Relaxed structures: amorphous SiO2/HfO2 with an oxide layer of 75% B and 25% Ta

Each slab has the added oxide between SiO2 below and HfO2 above. Learned potentials melted, quenched and relaxed it. DFT then relaxed only its middle, for up to 12 steps.

A slab (B6Hf24O110Si24Ta2), relaxed in r2SCAN:
166
Lattice="10.5 0 0 0 10.5 0 0 0 29" pbc="T T F"
O 2.17 0.05 5.303
O 4.675 0.869 5.329
O 9.89 1.242 5.263
O 7.197 1.579 5.505
O 4.207 8.718 5.665
O 5.341 3.475 5.784
Si 3.661 10.243 5.933
Si 0.76 0.581 5.956
Si 5.706 1.906 6.048
O 4.379 6.017 6.043
O 2.787 3.875 6.145
Si 8.631 1.666 6.256
Si 4.265 4.461 6.497
Si 4.683 7.5 6.655
O 0.191 9.733 6.663
O 8.65 3.185 6.845
O 0.354 4.46 6.813
O 1.183 1.843 6.881
O 6.298 7.531 6.917
Si 1.56 3.396 7.092
O 8.454 5.859 7.22
Si 9.352 4.511 7.449
O 8.646 0.603 7.498
O 3.704 10.429 7.558
O 5.608 1.663 7.665
Si 7.62 7.162 7.804
O 8.622 8.437 7.801
Si 9.533 9.768 7.805
O 3.813 7.754 8.011
O 4.452 4.374 8.122
Si 4.726 0.668 8.588
O 2.054 3.38 8.638
O 9.582 4.357 9.045
Si 3.184 4.387 9.213
O 2.62 5.912 9.232
O 10.262 9.792 9.221
O 7.317 7.106 9.376
O 3.751 1.601 9.507
Si 3.721 7.073 9.484
O 5.555 10.223 9.625
O 7.163 4.663 10.091
O 5.036 6.357 10.155
Si 8.653 4.066 10.342
O 1.846 0.106 10.507
Si 6.619 6.148 10.456
O 3.202 8.121 10.588
Si 0.306 10.137 10.669
O 3.389 4.13 10.803
Si 3.015 1.143 10.879
O 8.305 2.596 10.86
O 9.757 0.637 11.332
Si 5.583 10.281 11.281
O 9.515 4.859 11.457
O 7.046 0.356 11.729
O 4.32 0.7 11.746
O 0.336 8.888 11.652
Si 8.409 1.318 11.835
O 2.231 2.158 11.838
B 3.666 8.535 11.812
O 5.029 8.864 11.924
O 7.186 6.412 11.955
Si 2.631 3.677 12.176
Si 0.023 5.366 12.627
O 0.94 6.685 12.601
O 1.229 4.275 12.711
O 2.744 8.629 12.833
O 6.026 4.332 12.891
Si 1.114 8.259 12.892
O 8.704 1.757 13.348
B 5.087 3.459 13.344
O 3.76 3.822 13.323
Ta 7.447 5.375 13.6
O 5.497 2.262 13.8
O 9.397 5.615 13.782
O 0.413 8.665 14.301
O 6.443 6.615 14.557
O 4.364 0.117 14.833
O 2.273 1.341 14.891
O 7.731 3.916 14.881
B 3.027 0.148 15.122
Si 5.465 1.299 15.089
B 0.994 1.619 15.201
O 0.474 2.942 15.198
Hf 8.51 2.185 15.252
O 3.269 6.84 15.28
O 7.025 0.913 15.399
O 2.391 9.591 15.645
O 0.037 0.753 15.692
B 2.219 6.207 15.843
O 2.198 4.854 15.95
Ta 5.082 6.756 15.897
Hf 0.57 9.233 16.223
O 4.977 2.024 16.42
Si 0.953 3.927 16.428
O 1.158 6.96 16.415
O 5.534 5.068 16.468
O 5.84 8.326 16.508
O 10.29 5 16.795
B 10.492 6.328 16.972
O 8.983 2.609 17.479
O 9.669 7.14 17.629
O 1.272 2.933 17.654
O 9.331 10.127 17.764
O 1.347 10.304 17.825
O 4.359 6.779 17.962
O 4.012 10.218 18.044
Hf 0.019 1.278 18.176
O 3.922 3.314 18.24
Hf 5.077 1.503 18.301
Hf 5.401 4.715 18.427
Hf 5.422 8.766 18.407
O 6.485 0.058 18.726
O 7.326 5.267 18.796
O 6.408 2.931 18.982
O 7.183 8.134 19.174
Hf 8.318 3.388 19.276
O 1.813 5.086 19.346
Hf 8.659 6.72 19.422
O 1.785 8.293 19.419
Hf 8.283 9.951 19.433
Hf 2.573 10.132 19.486
Hf 2.482 3.215 19.562
Hf 2.909 6.715 19.564
O 1.39 1.447 19.726
O 9.192 1.444 19.831
O 3.968 1.454 20.012
O 9.505 4.914 19.974
O 4.258 8.476 20.033
O 4.366 5.143 20.067
O 9.52 8.466 20.057
O 3 3.215 21.632
O 8.251 3.209 21.628
O 2.993 6.724 21.636
O 8.245 6.719 21.629
O 2.991 10.222 21.633
O 8.241 10.219 21.626
O 0.278 3.216 21.82
O 5.528 3.217 21.82
O 0.271 6.719 21.827
O 5.52 6.72 21.83
O 0.269 10.22 21.827
O 5.519 10.218 21.828
Hf 4.407 1.469 22.115
Hf 9.657 1.468 22.112
Hf 4.411 4.966 22.116
Hf 9.662 4.964 22.111
Hf 4.404 8.47 22.121
Hf 9.656 8.47 22.113
Hf 1.744 3.217 23.214
Hf 6.995 3.214 23.211
Hf 1.742 6.719 23.218
Hf 6.995 6.717 23.213
Hf 1.74 10.22 23.217
Hf 6.992 10.217 23.213
O 0.592 1.472 23.642
O 3.035 1.469 23.59
O 5.845 1.47 23.641
O 8.285 1.464 23.586
O 0.598 4.966 23.64
O 3.038 4.968 23.585
O 5.85 4.965 23.641
O 8.289 4.963 23.579
O 0.593 8.469 23.64
O 3.033 8.474 23.593
O 5.845 8.468 23.643
O 8.285 8.469 23.584

A slab (B6Hf24O110Si24Ta2), relaxed in r2SCAN:
166
Lattice="10.5 0 0 0 10.5 0 0 0 29" pbc="T T F"
O 2.688 8.373 5.292
O 5.634 8.903 5.331
O 8.114 7.74 5.389
O 8.917 5.226 5.624
O 0.233 7.231 5.613
O 9.83 2.774 5.836
O 7.098 3.295 6.04
O 2.514 5.866 5.961
Si 4.132 8.754 5.993
O 1.936 1.716 6.112
Si 9.237 6.753 6.051
Si 1.753 7.309 6.139
Si 7.04 8.724 6.135
O 4.581 2.198 6.301
Si 8.638 3.799 6.337
O 4.945 4.82 6.282
O 7.721 10.191 6.355
O 3.812 10.216 6.601
O 10.269 0.332 6.708
Si 0.407 1.832 6.663
Si 5.612 3.394 6.705
Si 3.354 1.25 6.813
Si 3.883 5.871 6.857
O 4.424 7.41 6.881
Si 8.854 0.055 7.467
O 9.16 6.843 7.674
O 6.888 8.104 7.657
O 1.863 7.658 7.758
O 8.757 3.938 7.964
O 0.353 2.418 8.202
O 8.46 1.379 8.317
O 5.71 3.415 8.309
O 3.043 1.366 8.381
O 3.432 5.638 8.412
Si 8.254 7.881 8.529
O 9.001 9.326 8.512
Si 9.342 2.672 8.795
Si 2.546 6.866 9.037
Si 3.499 1.008 9.881
Si 5.622 3.231 9.901
O 1.305 6.31 9.924
O 7.795 7.638 10.043
O 3.338 7.745 10.104
O 4.216 10.071 10.136
O 4.654 2.028 10.223
O 9.501 2.708 10.372
O 6.998 2.829 10.633
O 5 4.565 10.617
O 2.243 1.161 10.89
Si 3.834 8.864 11.15
Si 0.645 6.163 11.364
O 9.614 6.635 11.378
Si 8.327 2.577 11.481
Si 8.458 7.732 11.52
O 0.615 4.587 11.725
B 4.44 4.375 11.841
O 5.011 8.185 12.024
O 9.053 9.169 11.951
O 2.769 9.491 12.22
O 8.49 1.182 12.278
Si 2.08 0.484 12.367
O 4.654 3.191 12.505
O 8.608 3.817 12.481
O 3.709 5.346 12.468
O 7.39 7.283 12.637
O 0.512 0.263 12.678
O 1.26 6.929 12.673
Si 9.431 10.475 12.849
Si 10.129 4.13 12.911
Si 5.95 7.674 13.24
O 2.867 1.385 13.471
O 0.301 2.928 13.731
O 5.34 0.615 14.071
O 10.094 5.312 14.082
Si 4.014 5.572 14.07
O 5.43 6.362 14.061
Ta 4.441 2.356 14.17
O 6.093 8.875 14.31
O 9.14 10.227 14.441
Ta 1.043 6.583 14.539
O 6.257 2.991 14.633
O 2.929 6.61 14.704
B 5.363 9.947 14.717
O 3.857 4.147 14.839
O 0.378 8.089 15.322
B 7.228 2.626 15.498
O 8.517 3.118 15.543
Hf 10.433 3.423 15.601
O 4.61 9.781 15.898
O 1.149 5.196 16.02
O 3.737 1.559 16.144
O 0.896 1.731 16.068
Hf 9.583 9.447 16.18
B 3.956 0.279 16.51
O 6.871 1.714 16.467
O 8.235 8.143 16.841
O 0.745 9.798 17.515
Hf 1.974 1.869 17.636
B 7.48 7.299 17.599
O 8.986 0.189 17.728
O 0.508 3.542 17.724
O 3.343 10.465 17.791
O 3.123 3.58 17.966
Hf 1.822 5.252 17.976
O 3.286 6.826 17.961
O 0.711 7.072 17.986
O 8.171 6.139 18.058
O 6.209 7.464 18.06
Hf 7.413 1.364 18.273
Hf 2.113 8.565 18.325
O 8.118 3.623 18.399
O 6.335 10.207 18.604
B 7.617 4.92 18.857
O 6.165 4.979 19.146
O 0.739 1.575 19.264
Hf 4.812 6.821 19.291
O 5.854 2.001 19.407
Hf 9.92 3.357 19.432
Hf 10.143 10.333 19.399
Hf 4.713 0.134 19.482
Hf 4.558 3.488 19.456
Hf 9.836 6.879 19.454
O 0.608 5.136 19.616
O 3.832 8.684 19.767
O 8.781 1.578 19.933
O 3.434 1.748 19.912
O 3.575 5.241 19.942
O 8.885 8.628 19.874
O 1.034 8.817 19.902
O 8.586 5.17 20.015
O 4.689 3.441 21.57
O 9.94 3.433 21.572
O 4.695 6.933 21.57
O 9.944 6.936 21.569
O 4.694 10.431 21.572
O 9.943 10.433 21.571
O 2.164 3.434 21.767
O 7.414 3.434 21.766
O 2.17 6.936 21.761
O 7.419 6.936 21.769
O 2.167 10.435 21.767
O 7.417 10.433 21.763
Hf 3.28 1.685 22.056
Hf 8.531 1.684 22.056
Hf 3.282 5.185 22.054
Hf 8.531 5.184 22.055
Hf 3.286 8.685 22.055
Hf 8.535 8.684 22.057
Hf 0.694 3.433 23.156
Hf 5.943 3.434 23.153
Hf 0.701 6.934 23.151
Hf 5.948 6.934 23.155
Hf 0.698 10.432 23.155
Hf 5.951 10.432 23.154
O 4.654 1.69 23.524
O 9.903 1.685 23.529
O 4.651 5.187 23.53
O 9.904 5.187 23.526
O 4.659 8.683 23.53
O 9.909 8.686 23.529
O 1.843 1.683 23.583
O 7.094 1.683 23.579
O 1.844 5.185 23.577
O 7.093 5.183 23.58
O 1.85 8.683 23.578
O 7.1 8.686 23.581

A slab (B6Hf24O110Si24Ta2), relaxed in r2SCAN:
166
Lattice="10.5 0 0 0 10.5 0 0 0 29" pbc="T T F"
O 8.064 9.692 5.277
O 6.904 7.275 5.518
O 8.141 2.042 5.718
O 1.685 6.778 5.788
O 9.667 7.594 5.793
O 1.143 9.414 5.782
O 4.306 6.373 5.915
Si 8.178 8.204 5.982
O 1.596 1.596 6.096
O 2.412 4.269 6.156
Si 8.206 0.493 6.272
Si 0.683 7.931 6.316
Si 2.838 5.842 6.442
O 10.346 3.455 6.471
Si 5.647 7.048 6.571
Si 0.858 0.258 6.664
Si 1.409 3.101 6.729
O 9.749 0.4 6.786
Si 8.802 3.103 6.795
O 8.108 4.556 6.97
O 5.395 8.51 7.3
O 6.993 0.261 7.367
O 7.948 8.412 7.603
O 6.148 6.028 7.719
O 0.767 7.976 7.946
O 2.857 6.079 8.036
Si 6.639 9.309 8.035
O 8.52 2.298 8.191
O 1.36 10.481 8.187
O 1.627 2.932 8.316
Si 7.375 5.182 8.287
O 8.592 5.967 8.958
Si 0.899 9.18 9.037
O 6.852 3.969 9.221
O 4.225 2.498 9.466
Si 7.675 2.603 9.514
Si 2.626 2.823 9.575
O 6.363 9.228 9.588
Si 3.166 5.794 9.673
O 6.584 1.469 9.862
O 4.761 5.972 10.009
O 2.256 9.276 9.995
O 2.618 4.338 10.127
O 10.232 9.483 10.227
O 2.037 1.591 10.439
Si 5.13 1.65 10.536
Si 8.575 6.204 10.537
O 8.755 2.786 10.685
O 8.353 7.774 10.709
Si 2.667 0.128 10.814
O 4.299 0.277 10.776
O 2.489 6.712 10.844
Si 7.038 8.697 10.944
O 9.895 5.561 11.143
O 7.227 5.568 11.162
Si 5.714 6.149 11.308
O 7.797 9.953 11.599
O 5.918 7.748 11.668
Si 9.453 9.828 11.699
O 5.382 2.358 11.987
O 9.849 0.861 12.151
Si 9.054 2.281 12.196
O 2.16 10.474 12.333
O 5.19 5.173 12.465
Si 2.252 6.721 12.464
Si 10.208 5.127 12.682
O 1.711 8.22 12.777
O 7.605 2.037 12.872
B 6.381 2.628 12.889
O 9.855 3.545 12.885
O 1.256 5.513 12.886
O 9.619 8.771 12.948
B 2.379 9.364 13.08
O 3.457 6.604 13.522
B 5.859 4.855 13.609
O 9.323 6.135 13.587
O 6.182 3.569 13.88
Si 9.226 7.68 14.117
O 3.288 9.522 14.099
O 6.194 5.827 14.518
O 7.622 7.81 14.497
B 6.492 7.147 14.836
O 1.455 3.199 14.872
O 10.193 7.88 15.395
B 0.183 3.11 15.495
O 3.788 4.442 15.548
Hf 3.727 6.495 15.454
O 5.452 7.709 15.57
O 4.308 1.241 15.678
O 10.127 1.898 15.757
O 1.931 0.899 15.862
Ta 2.996 2.746 15.895
Ta 3.182 10.008 15.912
O 2.552 8.035 16.035
O 10.19 4.249 16.076
O 7.384 0.309 17.123
Hf 0.591 7.961 17.17
O 4.592 9.723 17.28
B 8.176 9.713 17.308
Hf 0.294 0.997 17.403
O 1.716 2.942 17.448
O 1.633 6.121 17.446
O 7.611 8.493 17.414
O 9.608 9.799 17.405
O 6.715 2.982 17.523
O 6.767 6.068 17.542
O 4.297 6.292 17.506
O 1.761 9.751 17.506
O 4.206 2.858 17.575
Hf 5.667 1.176 17.747
Hf 5.668 7.921 17.842
Hf 0.146 4.72 17.941
Hf 5.437 4.547 17.992
O 9.768 6.705 18.083
O 9.682 2.207 18.462
O 4.005 0.963 19.124
Hf 7.961 2.815 19.145
O 9.045 4.589 19.146
Hf 2.834 6.347 19.128
Hf 8.02 6.365 19.074
Hf 2.834 2.739 19.191
O 4.016 8.078 19.215
Hf 2.887 9.764 19.227
O 3.934 4.57 19.372
O 1.47 1.042 19.453
O 6.608 1.274 19.525
O 1.458 8.012 19.451
O 1.411 4.503 19.567
O 6.623 4.556 19.612
O 6.595 7.773 19.607
O 2.575 2.789 21.231
O 7.83 2.785 21.239
O 2.579 6.284 21.231
O 7.83 6.279 21.236
O 2.575 9.782 21.23
O 7.824 9.788 21.238
O 0.051 2.789 21.435
O 5.3 2.785 21.424
O 0.051 6.288 21.428
O 5.303 6.285 21.433
O 0.045 9.785 21.422
O 5.299 9.787 21.433
Hf 1.16 1.035 21.711
Hf 6.415 1.037 21.722
Hf 1.166 4.539 21.716
Hf 6.417 4.534 21.719
Hf 1.164 8.038 21.713
Hf 6.413 8.036 21.719
Hf 3.827 2.784 22.815
Hf 9.079 2.786 22.826
Hf 3.827 6.284 22.819
Hf 9.08 6.285 22.821
Hf 3.824 9.785 22.817
Hf 9.078 9.784 22.82
O 2.528 1.035 23.183
O 4.969 1.039 23.243
O 7.781 1.039 23.198
O 10.223 1.031 23.239
O 2.529 4.54 23.194
O 4.971 4.531 23.238
O 7.781 4.535 23.197
O 10.225 4.54 23.244
O 2.532 8.037 23.188
O 4.973 8.034 23.243
O 7.784 8.034 23.189
O 10.226 8.037 23.241

A slab (B6Hf24O110Si24Ta2), relaxed in r2SCAN:
166
Lattice="10.5 0 0 0 10.5 0 0 0 29" pbc="T T F"
O 3.106 8.949 5.193
O 0.48 10.253 5.223
O 5.95 8.423 5.345
O 4.925 0.256 5.674
O 8.492 9.428 5.781
O 8.967 1.576 5.923
Si 4.584 9.181 5.871
Si 1.683 9.349 5.917
O 7.892 6.78 6.02
Si 9.61 0.079 6.101
Si 7.364 8.308 6.189
O 0.907 7.991 6.31
O 6.48 2.259 6.437
O 8.209 4.13 6.613
O 10.202 5.732 6.732
Si 8.014 2.541 6.845
Si 5.309 1.259 6.878
Si 8.597 5.654 6.964
O 3.987 2.076 7.247
O 2.145 10.183 7.228
Si 0.682 6.831 7.388
O 4.511 8.769 7.465
O 10.131 0.107 7.658
O 2.105 6.207 7.76
O 7.072 8.589 7.772
O 5.833 0.377 8.141
Si 1.116 0.447 8.222
O 1.533 2.036 8.207
O 8.243 2.182 8.417
Si 3.064 2.583 8.445
Si 5.747 9.278 8.411
O 3.358 4.165 8.512
O 8.265 6.064 8.513
O 0.012 7.313 8.793
Si 2.675 5.5 9.08
Si 9.151 6.898 9.572
O 3.917 6.216 9.828
O 1.226 10.446 9.766
Si 7.783 1.916 9.94
O 3.646 2.074 9.864
O 8.322 8.177 10.043
O 5.64 8.849 9.983
O 8.237 0.372 10.076
O 1.518 5.233 10.148
O 6.237 2.275 10.302
Si 4.768 2.688 10.875
O 9.607 6.038 10.869
Si 8.5 9.533 10.905
O 8.659 2.807 10.959
B 4.156 5.58 11.041
O 4.673 4.316 11.108
O 2.004 8.376 11.17
Si 1.057 9.704 11.193
Si 0.516 5.431 11.389
O 9.991 9.404 11.477
Si 5.976 8.661 11.587
O 0.291 3.957 11.955
O 7.29 9.533 11.975
O 3.709 6.286 12.127
O 6.356 7.179 12.223
O 4.368 1.974 12.258
Si 9.471 3.097 12.309
Si 2.477 7.329 12.345
O 4.662 9.24 12.318
O 1.427 0.046 12.536
O 1.169 6.382 12.539
O 9.985 1.732 12.963
O 8.588 4.017 13.319
B 3.829 9.262 13.379
O 2.913 8.282 13.6
Si 0.59 0.817 13.731
Si 6.819 6.893 13.786
O 2.542 3.954 13.913
Hf 3.642 2.209 14.022
B 9.053 5.105 14.03
O 8.315 6.266 14.001
O 3.918 10.376 14.224
O 1.765 1.572 14.537
O 5.778 5.875 14.532
O 6.695 8.314 14.523
O 5.311 3.095 14.59
O 10.291 5.018 14.648
O 10.245 0.179 14.964
Ta 1.554 4.596 15.318
B 3.777 10.398 15.614
O 2.075 6.384 15.713
Ta 5.557 4.479 15.757
B 6.684 8.864 15.789
O 4.132 1.186 16.065
O 7.455 9.909 16.147
O 7.281 3.991 16.216
O 3.603 4.38 16.253
O 3.416 9.414 16.383
O 0.869 3.22 16.491
Hf 10.36 1.268 16.637
O 5.943 8.336 16.837
B 4.93 1.39 17.242
Si 2.188 6.761 17.312
O 1.248 8.026 17.489
O 5.128 2.675 17.618
O 1.169 0.411 17.782
O 9.247 2.632 17.795
O 5.384 0.29 17.895
O 5.665 5.135 17.89
O 9.111 0.122 17.952
O 1.832 5.27 17.954
O 9.263 5.177 18.122
O 3.617 7.074 18.059
Hf 7.581 4.068 18.219
Hf 4.179 9.067 18.218
Hf 7.266 9.452 18.164
Hf 3.7 4.122 18.284
O 8.66 8.02 18.446
Hf 0.351 3.857 18.586
Hf 10.482 9.051 18.592
O 2.412 2.779 18.829
O 5.726 8.287 19.305
O 7.449 2.755 19.649
Hf 5.483 6.342 19.645
Hf 1.822 1.051 19.698
Hf 8.824 1.37 19.716
O 3.265 10.098 19.672
Hf 9.298 6.46 19.763
O 0.171 2.345 19.896
O 7.293 5.524 19.921
O 4.003 5.034 20.038
O 0.221 7.735 19.972
O 7.529 10.32 20.012
O 0.141 5.005 20.189
O 0.212 10.351 20.15
O 2.003 1.042 21.786
O 5.504 1.041 21.79
O 9.005 1.042 21.79
O 2.006 6.293 21.795
O 5.504 6.289 21.793
O 9.008 6.293 21.792
O 2.008 3.766 21.985
O 5.507 3.763 21.986
O 9.008 3.766 21.99
O 2.008 9.014 21.988
O 5.508 9.013 21.984
O 9.006 9.014 21.986
Hf 0.257 4.881 22.277
Hf 3.758 4.88 22.275
Hf 7.257 4.878 22.274
Hf 0.256 10.129 22.271
Hf 3.758 10.127 22.27
Hf 7.258 10.129 22.273
Hf 2.007 2.291 23.372
Hf 5.506 2.291 23.376
Hf 9.007 2.291 23.376
Hf 2.006 7.543 23.38
Hf 5.506 7.542 23.376
Hf 9.006 7.542 23.377
O 0.256 0.996 23.743
O 3.756 0.995 23.741
O 7.257 0.995 23.747
O 3.758 6.246 23.748
O 7.257 6.246 23.746
O 0.26 3.436 23.8
O 3.757 3.437 23.8
O 7.255 3.436 23.802
O 0.256 6.247 23.751
O 0.256 8.69 23.799
O 3.758 8.688 23.8
O 7.255 8.687 23.801

A slab (B6Hf24O110Si24Ta2), relaxed in r2SCAN:
166
Lattice="10.5 0 0 0 10.5 0 0 0 29" pbc="T T F"
O 5.563 3.87 5.268
O 8.309 4.967 5.282
O 2.836 3.386 5.502
O 0.028 6.51 5.542
O 0.514 9.245 5.657
O 0.252 3.848 5.765
O 1.137 1.319 5.96
Si 7.028 4.199 5.97
Si 9.777 5.136 6.004
Si 4.324 3.213 6.144
O 6.629 0.207 6.162
O 9.182 0.542 6.181
O 7.637 2.713 6.178
Si 1.472 2.885 6.239
O 4.456 1.588 6.273
O 4.326 9.26 6.321
Si 0.607 7.782 6.372
Si 0.201 0.11 6.493
Si 5.103 0.162 6.714
Si 7.81 1.194 6.678
O 2.194 7.564 6.69
O 6.644 5.121 7.265
Si 3.623 8.075 7.261
O 4.559 6.758 7.474
O 4.365 4.037 7.567
O 9.522 5.233 7.591
O 10.154 7.907 7.695
O 1.792 2.909 7.83
Si 5.218 5.362 8.033
O 0.399 10.289 8.114
O 5.194 0.178 8.322
O 7.838 1.337 8.28
O 3.38 8.829 8.686
Si 10.381 8.952 8.927
Si 9.848 4.557 9.089
O 2.652 1.096 9.202
Si 3.784 10.376 9.222
O 8.545 3.626 9.338
Si 1.957 2.625 9.371
Si 8.364 2.046 9.632
O 5.21 5.435 9.61
O 0.539 3.542 9.674
O 1.038 8.106 9.756
O 9.973 5.888 10.004
O 9.173 9.017 10.02
O 9.707 1.299 10.191
O 2.929 3.455 10.375
Si 0.61 6.827 10.691
O 4.091 10.32 10.798
O 7.38 1.933 10.898
O 1.82 5.861 11.1
Si 5.379 5.486 11.202
O 5.844 6.997 11.522
O 6.399 4.304 11.575
Si 2.611 4.53 11.566
Si 10.235 1.09 11.704
Si 9.32 8.725 11.655
O 1.386 1.266 11.835
Si 6.621 2.772 12.047
O 4.037 5.128 12.034
O 10.438 7.588 11.954
Si 4.877 0.269 12.117
O 6.118 9.728 12.107
O 5.29 1.842 12.212
O 8.014 8.111 12.345
O 9.737 10.162 12.277
Si 6.418 8.186 12.452
O 10.004 2.324 12.766
O 1.885 3.749 12.8
Si 1.132 2.343 13.113
O 7.457 3.002 13.421
O 3.995 0.035 13.472
O 5.775 7.877 13.914
B 7.056 3.932 14.359
O 1.379 1.726 14.571
B 4.488 0.287 14.724
O 5.781 3.677 14.833
O 7.799 4.985 14.801
O 5.856 0.304 14.943
O 9.475 7.944 14.992
O 8.634 10.192 15.066
B 9.626 9.24 15.303
B 4.707 4.275 15.398
O 4.614 5.66 15.39
Ta 5.294 7.355 15.65
O 3.658 0.515 15.761
Hf 8.824 6.295 15.925
O 3.749 3.549 15.993
O 0.242 9.654 16.039
O 3.879 8.419 16.077
Ta 7.269 0.349 16.195
Hf 1.789 0.59 16.178
O 0.225 5.732 16.17
O 7.121 7.646 16.206
O 7.463 2.117 16.573
O 0.023 3.518 16.881
B 0.723 4.7 16.853
O 1.74 2.091 17.605
O 8.335 4.978 17.639
O 6.014 10.047 17.553
B 0.41 2.536 17.743
O 1.839 4.782 17.698
O 8.533 10.04 17.681
O 9.053 7.439 17.806
O 1.996 9.856 17.814
Hf 3.472 3.418 17.942
O 5.381 4.511 17.912
O 1.836 7.382 17.944
O 5.34 7.36 17.858
Hf 7.079 3.478 18.121
Hf 0.296 8.653 18.14
Hf 7.223 8.36 18.214
Hf 3.499 8.485 18.151
O 4.583 1.929 18.502
O 10.025 1.917 18.529
O 7.216 1.788 19.303
Hf 5.51 0.5 19.41
Hf 8.883 0.587 19.437
Hf 5.322 5.906 19.446
Hf 9.001 5.872 19.441
Hf 1.772 5.928 19.456
O 3.607 6.986 19.635
O 7.149 6.96 19.629
O 0.123 7.129 19.667
O 4.044 9.662 19.702
O 10.382 9.735 19.749
O 3.553 4.454 19.767
O 0.091 4.606 19.848
O 7.174 4.452 19.896
O 7.195 9.698 19.871
O 1.888 0.413 21.511
O 5.393 0.411 21.51
O 8.891 0.415 21.511
O 1.897 5.664 21.524
O 5.396 5.663 21.524
O 8.899 5.668 21.53
O 1.892 3.137 21.716
O 5.395 3.136 21.713
O 8.894 3.14 21.719
O 1.897 8.384 21.708
O 5.395 8.382 21.709
O 8.896 8.387 21.717
Hf 0.145 4.255 22.012
Hf 3.644 4.252 22.005
Hf 7.144 4.254 22.01
Hf 0.146 9.502 21.993
Hf 3.645 9.5 21.991
Hf 7.144 9.5 21.995
Hf 1.891 1.662 23.099
Hf 5.393 1.662 23.098
Hf 8.892 1.662 23.1
Hf 1.898 6.917 23.106
Hf 5.395 6.916 23.107
Hf 8.898 6.919 23.113
O 0.14 0.367 23.468
O 3.643 0.369 23.462
O 7.141 0.367 23.467
O 0.142 2.809 23.534
O 3.642 2.81 23.528
O 7.141 2.809 23.532
O 0.153 5.621 23.488
O 3.648 5.62 23.479
O 7.146 5.621 23.485
O 0.149 8.065 23.526
O 3.646 8.066 23.527
O 7.144 8.064 23.528
